Relaxed surfaces of InBrF2 (Imma)

Miller indices refer to the conventional cell with roughly a = 6.5 Å, b = 9.2 Å, c = 4.8 Å. A slab's termination, or an adsorbate's site, needn't be the most stable one. Unless it was free, the lattice is the bulk crystal's, which may come from another functional.

A (121) slab (8 Br, 16 F and 8 In atoms), relaxed in r2SCAN+rVV10:
32
Lattice="6.0455 0 0 -1.4689 8.0227 0 0 0 25.3117" pbc="T T F"
Br 1.099 0.815 6.33
F 4.299 3.223 6.845
F -0.654 5.717 7.988
In -1.364 7.729 8.261
In 5.308 3.619 8.439
Br 2.201 6.987 8.569
F 5.442 1.594 9.018
F 1.154 3.642 9.283
F -0.517 7.471 10.14
Br 4.046 4.673 10.484
F 2.814 1.449 10.744
In 1.374 7.361 11.061
In 1.968 3.332 11.24
F 1.181 5.309 11.517
Br -0.256 2.226 11.946
F 3.167 7.223 12.159
F 2.883 3.001 13.152
Br 0.26 7.999 13.366
F 4.868 4.916 13.795
In 4.081 6.892 14.071
In 4.675 2.863 14.251
F 4.704 0.753 14.568
Br 2.003 5.551 14.828
F 0.521 2.754 15.172
F -1.15 6.582 16.029
F 2.076 0.607 16.293
Br 3.848 3.237 16.742
In 0.741 6.605 16.872
In 1.368 2.496 17.051
F 0.658 4.507 17.324
F 1.75 7.002 18.467
Br 0.374 1.387 18.982

A (211) slab (20 Br, 40 F and 20 In atoms), relaxed in r2SCAN+rVV10 with the first 30 atoms held:
80
Lattice="10.2005 0 0 4.7803 10.808 0 0 0 27.4503" pbc="T T F"
F 2.441 3.585 11.961
F 7.541 3.585 11.961
F 4.831 8.989 11.961
F 9.931 8.989 11.961
Br 4.878 1.415 12.36
In 7.49 1.505 12.428
Br 12.369 6.819 12.36
In 4.78 6.909 12.428
Br 10.103 1.595 12.495
Br 7.393 6.999 12.495
F 4.73 4.829 12.895
F 9.83 4.829 12.895
F 7.12 10.233 12.895
F 12.22 10.233 12.895
In 3.585 3.232 13.725
In 11.076 8.636 13.725
F 2.441 1.636 14.556
F 7.541 1.636 14.556
F 4.831 7.04 14.556
F 9.931 7.04 14.556
Br 7.268 4.87 14.955
In 9.881 4.959 15.023
Br 4.558 10.274 14.955
In 7.17 10.363 15.023
Br 2.292 5.049 15.09
Br 9.783 10.453 15.09
F 4.73 2.879 15.49
F 9.83 2.879 15.49
F 7.12 8.283 15.49
F 12.22 8.283 15.49
Br 7.068 9.646 6.014
Br 8.442 0.354 6.536
F 6.142 1.959 7.047
In 4.979 9.916 7.225
F 4.176 7.978 7.669
F 3.417 2.095 8.388
F 11.034 7.608 8.369
In 5.518 1.797 8.867
F 2.434 5.305 8.989
In 13.028 7.273 9.055
F 9.775 10.648 9.248
F 5.079 10.536 9.259
Br 10.205 3.423 9.391
F 7.667 5.311 9.485
Br 7.401 8.686 9.535
In 2.52 3.273 9.863
Br 5.058 4.071 9.911
In 9.966 8.646 9.885
Br 12.533 9.549 10.012
F 7.097 1.484 10.304
F 4.447 6.868 10.333
F 2.419 1.253 10.612
F 10.017 6.668 10.602
In 8.738 5.069 11.109
In 6.043 10.451 11.125
In 8.618 1.417 16.326
In 5.923 6.799 16.342
F 4.644 5.201 16.849
F 12.242 10.615 16.838
F 10.214 5 17.118
F 7.564 10.384 17.146
Br 2.128 2.319 17.439
Br 9.603 7.797 17.539
In 4.695 3.222 17.565
In 12.141 8.595 17.588
Br 7.26 3.182 17.916
F 6.994 6.557 17.965
Br 4.456 8.445 18.06
F 4.885 1.22 18.203
F 9.582 1.332 18.191
In 11.833 4.595 18.396
F 12.227 6.564 18.461
In 9.143 10.072 18.584
F 3.627 4.261 19.081
F 11.244 9.774 19.063
F 10.485 3.89 19.781
In 9.682 1.952 20.225
F 8.518 9.91 20.403
Br 1.439 0.706 20.915
Br 7.593 2.223 21.436
